Relaxed structures: R-3m Bi(01-12) on P3221 SiO2(01-11)

3 cells of Bi(01-12) on 2 of SiO2(01-11), with [01-1-1] along [2-1-10]; the film is strained by +1.7% and +0.8% in the plane and −0.3% along its normal. The learned potential PET-MAD placed the film on the substrate, for up to three pairs of terminations. DFT then relaxed up to 6 Å on each side of the interface, with the rest of the substrate held and the rest of the film rigid, and the same atoms of each slab alone.

The strained slab of R-3m Bi(01-12) alone (Bi24), relaxed in r2SCAN+rVV10:
24
Lattice="4.874 0 0 0 13.6808 0 0 0 23.04" pbc="T T F"
Bi 0.903 0.693 6.741
Bi 3.749 2.974 6.726
Bi 0.903 5.253 6.743
Bi 3.751 7.531 6.729
Bi 0.906 9.816 6.741
Bi 3.753 12.097 6.73
Bi 1.299 0.69 9.764
Bi 3.355 2.972 9.751
Bi 1.299 5.252 9.765
Bi 3.352 7.533 9.752
Bi 1.296 9.815 9.767
Bi 3.353 12.091 9.751
Bi 3.694 3.036 13.245
Bi 3.694 7.596 13.245
Bi 3.694 12.157 13.245
Bi 0.874 0.758 13.252
Bi 0.874 5.318 13.252
Bi 0.874 9.878 13.252
Bi 1.33 0.758 16.314
Bi 3.346 3.039 16.291
Bi 1.33 5.318 16.314
Bi 3.346 7.599 16.291
Bi 1.33 9.878 16.314
Bi 3.346 12.159 16.291
